Relaxed crystal structures

Mg7Cd16Zn8WSe32 (P1), relaxed in r2SCAN+rVV10:
{"group": "P1", "cell": {"a": 11.853, "b": 11.866, "c": 14.581, "alpha": 65.76, "beta": 65.96, "gamma": 89.86}, "sites": [["W", "1a", 0.9724, 0.9709, 0.0029], ["Mg", "1a", 0.0005, 0.0002, 0.5016], ["Mg", "1a", 0.0004, 0.5001, -0.0011], ["Mg", "1a", -0.0005, 0.5024, 0.4977], ["Mg", "1a", 0.4994, 0, 0], ["Mg", "1a", 0.5029, -0.0006, 0.4982], ["Mg", "1a", 0.4991, 0.4992, -0.0002], ["Mg", "1a", 0.4986, 0.4972, 0.5022], ["Cd", "1a", 0.2446, 0.2457, -0.005], ["Cd", "1a", 0.8794, 0.1277, 0.2522], ["Cd", "1a", 0.251, 0.251, 0.4976], ["Cd", "1a", 0.8735, 0.138, 0.74], ["Cd", "1a", 0.2456, 0.7544, 0.0012], ["Cd", "1a", 0.8722, 0.6269, 0.2491], ["Cd", "1a", 0.2522, 0.7454, 0.4982], ["Cd", "1a", 0.8727, 0.6234, 0.753], ["Cd", "1a", 0.7541, 0.2449, 0.0028], ["Cd", "1a", 0.3751, 0.1251, 0.2492], ["Cd", "1a", 0.7477, 0.2513, 0.4994], ["Cd", "1a", 0.3689, 0.1255, 0.7535], ["Cd", "1a", 0.7539, 0.7537, 0.0021], ["Cd", "1a", 0.3769, 0.6258, 0.2475], ["Cd", "1a", 0.7489, 0.7486, 0.502], ["Cd", "1a", 0.3748, 0.6237, 0.7512], ["Zn", "1a", 0.1255, 0.8795, 0.2517], ["Zn", "1a", 0.1376, 0.8742, 0.7385], ["Zn", "1a", 0.1251, 0.3767, 0.249], ["Zn", "1a", 0.1249, 0.3686, 0.7531], ["Zn", "1a", 0.6252, 0.8725, 0.2519], ["Zn", "1a", 0.6234, 0.8729, 0.7526], ["Zn", "1a", 0.6249, 0.3755, 0.2485], ["Zn", "1a", 0.6238, 0.3749, 0.7518], ["Se", "1a", 0.9482, 0.9342, 0.3752], ["Se", "1a", 0.307, 0.0531, 0.1268], ["Se", "1a", 0.6771, 0.6907, 0.3751], ["Se", "1a", 0.0681, 0.3226, 0.126], ["Se", "1a", 0.9526, 0.9383, 0.8508], ["Se", "1a", 0.3118, 0.0537, 0.6247], ["Se", "1a", 0.6786, 0.6928, 0.875], ["Se", "1a", 0.0681, 0.3252, 0.6246], ["Se", "1a", 0.9481, 0.4361, 0.3706], ["Se", "1a", 0.306, 0.5535, 0.1267], ["Se", "1a", 0.6796, 0.1941, 0.3703], ["Se", "1a", 0.0589, 0.8271, 0.131], ["Se", "1a", 0.9501, 0.4331, 0.8721], ["Se", "1a", 0.3057, 0.5468, 0.6316], ["Se", "1a", 0.6794, 0.193, 0.8739], ["Se", "1a", 0.0667, 0.817, 0.6256], ["Se", "1a", 0.4492, 0.9343, 0.3715], ["Se", "1a", 0.8128, 0.0443, 0.1337], ["Se", "1a", 0.1802, 0.6937, 0.3686], ["Se", "1a", 0.5668, 0.3194, 0.1272], ["Se", "1a", 0.4478, 0.9359, 0.8722], ["Se", "1a", 0.8045, 0.0506, 0.6274], ["Se", "1a", 0.1792, 0.6946, 0.8718], ["Se", "1a", 0.5629, 0.3185, 0.6317], ["Se", "1a", 0.4505, 0.4361, 0.3706], ["Se", "1a", 0.8077, 0.5501, 0.1278], ["Se", "1a", 0.1792, 0.1938, 0.3706], ["Se", "1a", 0.5656, 0.8224, 0.1286], ["Se", "1a", 0.4459, 0.4316, 0.8738], ["Se", "1a", 0.8066, 0.5495, 0.6301], ["Se", "1a", 0.1611, 0.1752, 0.8802], ["Se", "1a", 0.5642, 0.8199, 0.63]]}

Mg8Cd16Zn7MoSe32 (C2), relaxed in r2SCAN+rVV10:
{"group": "C2", "cell": {"a": 16.792, "b": 23.891, "c": 11.759, "beta": 134.45}, "sites": [["Mg", "4c", 0.0011, 0, 0.254], ["Mg", "4c", 0.0018, 0.4996, 0.2565], ["Mg", "4c", 0.2405, 0.7459, 0.2453], ["Mg", "4c", 0.2491, 0.251, 0.2525], ["Cd", "2a", 0, 0.1289, 0], ["Cd", "2a", 0, 0.621, 0], ["Cd", "2b", 0, 0.1243, 0.5], ["Cd", "2b", 0, 0.625, 0.5], ["Cd", "4c", 0.0013, 0.2497, 0.748], ["Cd", "4c", 0.0016, 0.7497, 0.7492], ["Cd", "4c", 0.2377, 0.0049, 0.2319], ["Cd", "4c", 0.2478, 0.4987, 0.244], ["Cd", "4c", 0.2495, 0.8737, 0.0019], ["Cd", "4c", 0.2496, 0.8763, 0.4966], ["Zn", "2a", 0, 0.3747, 0], ["Zn", "2a", 0, 0.8748, 0], ["Zn", "2b", 0, 0.8751, 0.5], ["Zn", "4c", 0.2497, 0.6244, 0.4997], ["Zn", "4c", 0.2498, 0.6255, 0.0002], ["Mo", "2b", 0, 0.3745, 0.5], ["Se", "4c", 0.1123, 0.9355, 0.9887], ["Se", "4c", 0.1128, 0.4346, 0.9873], ["Se", "4c", 0.1166, 0.9358, 0.4976], ["Se", "4c", 0.1187, 0.814, 0.2356], ["Se", "4c", 0.1195, 0.315, 0.2389], ["Se", "4c", 0.1219, 0.8142, 0.735], ["Se", "4c", 0.1234, 0.0666, 0.26], ["Se", "4c", 0.127, 0.4413, 0.5132], ["Se", "4c", 0.1294, 0.5648, 0.7651], ["Se", "4c", 0.13, 0.0642, 0.7652], ["Se", "4c", 0.1305, 0.5623, 0.2665], ["Se", "4c", 0.1302, 0.6836, 0.001], ["Se", "4c", 0.1323, 0.3085, 0.7427], ["Se", "4c", 0.135, 0.1848, 0.5057], ["Se", "4c", 0.1353, 0.6855, 0.5061], ["Se", "4c", 0.1372, 0.1873, 0.0078]]}

MgCd2ZnSe4 (I-4), relaxed in r2SCANh:
{"group": "I-4", "cell": {"a": 5.968, "c": 11.889}, "sites": [["Mg", "2a", 0, 0, 0], ["Cd", "2b", 0, 0, 0.5], ["Cd", "2c", 0, 0.5, 0.25], ["Zn", "2d", 0, 0.5, 0.75], ["Se", "8g", 0.2305, 0.2576, 0.8718]]}

Mg8Cd16Zn7MnSe32 (I-4), relaxed in r2SCAN+rVV10:
{"group": "I-4", "cell": {"a": 11.904, "c": 23.721}, "sites": [["Mg", "8g", 0.0003, 0.2502, 0.125], ["Mg", "8g", 0.0005, 0.7513, 0.6245], ["Cd", "2a", 0, 0, 0], ["Cd", "2b", 0, 0, 0.5], ["Cd", "4f", 0, 0.5, 0.5001], ["Cd", "8g", 0.0002, 0.2485, 0.8757], ["Cd", "8g", 0.0002, 0.7499, 0.375], ["Cd", "8g", 0.2486, 0.7487, 0.2501], ["Zn", "2c", 0, 0.5, 0.25], ["Zn", "4e", 0, 0, 0.25], ["Zn", "8g", 0.2497, 0.2502, 0.5002], ["Mn", "2d", 0, 0.5, 0.75], ["Se", "8g", 0.1143, 0.6204, 0.189], ["Se", "8g", 0.1149, 0.1209, 0.1891], ["Se", "8g", 0.1149, 0.1209, 0.6891], ["Se", "8g", 0.1183, 0.6241, 0.6877], ["Se", "8g", 0.1282, 0.8642, 0.0604], ["Se", "8g", 0.1291, 0.365, 0.0607], ["Se", "8g", 0.1288, 0.365, 0.5611], ["Se", "8g", 0.1297, 0.8657, 0.5604]]}

Mg8Cd16Zn7CrSe32 (C2), relaxed in r2SCAN+rVV10:
{"group": "C2", "cell": {"a": 16.79, "b": 23.826, "c": 11.788, "beta": 134.59}, "sites": [["Mg", "4c", 0.0008, 0, 0.7489], ["Mg", "4c", 0.0015, 0.4996, 0.7479], ["Mg", "4c", 0.2438, 0.7473, 0.2411], ["Mg", "4c", 0.2491, 0.2508, 0.2468], ["Cd", "2a", 0, 0.1277, 0], ["Cd", "2a", 0, 0.6223, 0], ["Cd", "2b", 0, 0.1245, 0.5], ["Cd", "2b", 0, 0.6251, 0.5], ["Cd", "4c", 0.0012, 0.2501, 0.2544], ["Cd", "4c", 0.001, 0.7499, 0.2528], ["Cd", "4c", 0.2422, 0.0031, 0.2457], ["Cd", "4c", 0.2484, 0.499, 0.2511], ["Cd", "4c", 0.2499, 0.374, 0.5023], ["Cd", "4c", 0.2498, 0.376, 0.9971], ["Zn", "2a", 0, 0.3748, 0], ["Zn", "2a", 0, 0.8748, 0], ["Zn", "2b", 0, 0.8751, 0.5], ["Zn", "4c", 0.25, 0.1254, 0.5002], ["Zn", "4c", 0.2498, 0.6246, 0.9999], ["Cr", "2b", 0, 0.3748, 0.5], ["Se", "4c", 0.1134, 0.435, 0.2378], ["Se", "4c", 0.1132, 0.9356, 0.2358], ["Se", "4c", 0.1163, 0.9357, 0.7362], ["Se", "4c", 0.1194, 0.814, 0.0032], ["Se", "4c", 0.1198, 0.3148, 0.0017], ["Se", "4c", 0.1218, 0.4389, 0.7365], ["Se", "4c", 0.1219, 0.8143, 0.508], ["Se", "4c", 0.1254, 0.0657, 0.9895], ["Se", "4c", 0.1274, 0.311, 0.5175], ["Se", "4c", 0.1293, 0.5647, 0.4937], ["Se", "4c", 0.1297, 0.0641, 0.4945], ["Se", "4c", 0.13, 0.5628, 0.9942], ["Se", "4c", 0.1318, 0.6843, 0.261], ["Se", "4c", 0.1351, 0.1851, 0.7642], ["Se", "4c", 0.1354, 0.6856, 0.7644], ["Se", "4c", 0.1362, 0.187, 0.2658]]}

Mg8Cd16Zn7CoSe32 (I-4), relaxed in r2SCAN+rVV10:
{"group": "I-4", "cell": {"a": 11.887, "c": 23.676}, "sites": [["Mg", "8g", 0.0001, 0.2499, 0.125], ["Mg", "8g", 0, 0.2505, 0.6252], ["Cd", "2a", 0, 0, 0], ["Cd", "2b", 0, 0, 0.5], ["Cd", "4f", 0, 0.5, 0], ["Cd", "8g", 0.0002, 0.2505, 0.8747], ["Cd", "8g", 0.0001, 0.7501, 0.375], ["Cd", "8g", 0.2495, 0.2505, 0.7502], ["Zn", "2c", 0, 0.5, 0.25], ["Zn", "4e", 0, 0, 0.25], ["Zn", "8g", 0.25, 0.25, 0.5], ["Co", "2d", 0, 0.5, 0.75], ["Se", "8g", 0.1132, 0.6193, 0.69], ["Se", "8g", 0.1151, 0.1209, 0.1892], ["Se", "8g", 0.1149, 0.1211, 0.6892], ["Se", "8g", 0.1151, 0.6211, 0.1892], ["Se", "8g", 0.129, 0.3649, 0.0608], ["Se", "8g", 0.129, 0.365, 0.5608], ["Se", "8g", 0.1292, 0.8651, 0.0609], ["Se", "8g", 0.1289, 0.8647, 0.5609]]}

Mg7Cd16Zn8VSe32 (P1), relaxed in r2SCAN+rVV10:
{"group": "P1", "cell": {"a": 11.842, "b": 11.907, "c": 14.564, "alpha": 65.56, "beta": 66.02, "gamma": 90.02}, "sites": [["V", "1a", 0.9847, 0.998, -0.0002], ["Mg", "1a", 0.0002, 0, 0.5004], ["Mg", "1a", -0.0003, 0.5002, -0.0001], ["Mg", "1a", -0.0001, 0.5004, 0.4995], ["Mg", "1a", 0.5003, 0, 0], ["Mg", "1a", 0.5004, -0.0003, 0.4995], ["Mg", "1a", 0.4979, 0.4998, 0.0004], ["Mg", "1a", 0.4995, 0.4988, 0.5012], ["Cd", "1a", 0.2461, 0.2472, 0], ["Cd", "1a", 0.8756, 0.1283, 0.2558], ["Cd", "1a", 0.2501, 0.2507, 0.4995], ["Cd", "1a", 0.8758, 0.1248, 0.7492], ["Cd", "1a", 0.2459, 0.7531, 0.0004], ["Cd", "1a", 0.8765, 0.628, 0.2485], ["Cd", "1a", 0.2504, 0.7469, 0.4981], ["Cd", "1a", 0.8741, 0.6235, 0.7505], ["Cd", "1a", 0.7494, 0.249, 0.0029], ["Cd", "1a", 0.3741, 0.1247, 0.2503], ["Cd", "1a", 0.748, 0.2515, 0.5023], ["Cd", "1a", 0.3698, 0.123, 0.7532], ["Cd", "1a", 0.7515, 0.7505, -0.0018], ["Cd", "1a", 0.3775, 0.6274, 0.2478], ["Cd", "1a", 0.7495, 0.7496, 0.5007], ["Cd", "1a", 0.3753, 0.6231, 0.7504], ["Zn", "1a", 0.1235, 0.8768, 0.248], ["Zn", "1a", 0.1304, 0.8721, 0.7442], ["Zn", "1a", 0.1258, 0.3771, 0.2498], ["Zn", "1a", 0.1237, 0.3714, 0.7524], ["Zn", "1a", 0.6263, 0.8758, 0.2512], ["Zn", "1a", 0.624, 0.875, 0.7503], ["Zn", "1a", 0.6247, 0.3764, 0.25], ["Zn", "1a", 0.6246, 0.3734, 0.7519], ["Se", "1a", 0.9496, 0.9346, 0.3728], ["Se", "1a", 0.3073, 0.0509, 0.1281], ["Se", "1a", 0.6792, 0.6923, 0.3726], ["Se", "1a", 0.0665, 0.3226, 0.1282], ["Se", "1a", 0.9556, 0.933, 0.8652], ["Se", "1a", 0.3082, 0.0513, 0.6271], ["Se", "1a", 0.6789, 0.6927, 0.8715], ["Se", "1a", 0.0654, 0.3212, 0.628], ["Se", "1a", 0.949, 0.4364, 0.3711], ["Se", "1a", 0.3067, 0.5541, 0.1273], ["Se", "1a", 0.6774, 0.1951, 0.374], ["Se", "1a", 0.0617, 0.8299, 0.1235], ["Se", "1a", 0.9493, 0.4343, 0.8723], ["Se", "1a", 0.3058, 0.5481, 0.6299], ["Se", "1a", 0.6813, 0.1923, 0.8729], ["Se", "1a", 0.0661, 0.8183, 0.6257], ["Se", "1a", 0.4489, 0.9343, 0.372], ["Se", "1a", 0.8083, 0.0531, 0.1348], ["Se", "1a", 0.1794, 0.6938, 0.3684], ["Se", "1a", 0.5642, 0.3214, 0.1291], ["Se", "1a", 0.4492, 0.9351, 0.8722], ["Se", "1a", 0.8068, 0.0509, 0.6283], ["Se", "1a", 0.1805, 0.6925, 0.8712], ["Se", "1a", 0.5617, 0.3189, 0.6321], ["Se", "1a", 0.4495, 0.4366, 0.3713], ["Se", "1a", 0.8077, 0.5516, 0.1283], ["Se", "1a", 0.1792, 0.194, 0.3715], ["Se", "1a", 0.569, 0.8229, 0.1273], ["Se", "1a", 0.4478, 0.4321, 0.8733], ["Se", "1a", 0.8066, 0.5496, 0.6288], ["Se", "1a", 0.17, 0.1843, 0.8775], ["Se", "1a", 0.5647, 0.8203, 0.6288]]}

CuMg8Cd16Zn7Se32 (C2), relaxed in r2SCAN+rVV10:
{"group": "C2", "cell": {"a": 16.769, "b": 23.762, "c": 11.784, "beta": 134.63}, "sites": [["Cu", "2a", 0, 0, 0], ["Mg", "4c", 0.0002, 0.1243, 0.7551], ["Mg", "4c", 0.0005, 0.6252, 0.7516], ["Mg", "4c", 0.2472, 0.374, 0.7482], ["Mg", "4c", 0.2491, 0.876, 0.7505], ["Cd", "2a", 0, 0.2503, 0], ["Cd", "2a", 0, 0.7499, 0], ["Cd", "2b", 0, 0.248, 0.5], ["Cd", "2b", 0, 0.7523, 0.5], ["Cd", "4c", 0.0006, 0.3751, 0.2495], ["Cd", "4c", 0.0008, 0.8761, 0.2461], ["Cd", "4c", 0.2463, 0.6264, 0.7453], ["Cd", "4c", 0.2483, 0.0011, 0.0024], ["Cd", "4c", 0.2484, 0.9991, 0.4944], ["Cd", "4c", 0.2486, 0.1243, 0.7469], ["Zn", "2a", 0, 0.5003, 0], ["Zn", "2b", 0, 0.0001, 0.5], ["Zn", "2b", 0, 0.5001, 0.5], ["Zn", "4c", 0.2496, 0.2498, 0.9996], ["Zn", "4c", 0.2497, 0.7506, 0.4996], ["Se", "4c", 0.1139, 0.0603, 0.4902], ["Se", "4c", 0.1139, 0.561, 0.492], ["Se", "4c", 0.1157, 0.0613, 0.0031], ["Se", "4c", 0.1165, 0.5608, 0.9954], ["Se", "4c", 0.1201, 0.4392, 0.7356], ["Se", "4c", 0.1201, 0.94, 0.7377], ["Se", "4c", 0.1221, 0.4398, 0.2371], ["Se", "4c", 0.1216, 0.939, 0.229], ["Se", "4c", 0.127, 0.6904, 0.7621], ["Se", "4c", 0.1289, 0.1878, 0.7657], ["Se", "4c", 0.1298, 0.1899, 0.2647], ["Se", "4c", 0.1296, 0.6893, 0.2646], ["Se", "4c", 0.1331, 0.3101, 0.5044], ["Se", "4c", 0.1355, 0.3111, 0.0067], ["Se", "4c", 0.1355, 0.8105, 0.0065], ["Se", "4c", 0.1351, 0.8125, 0.5047]]}
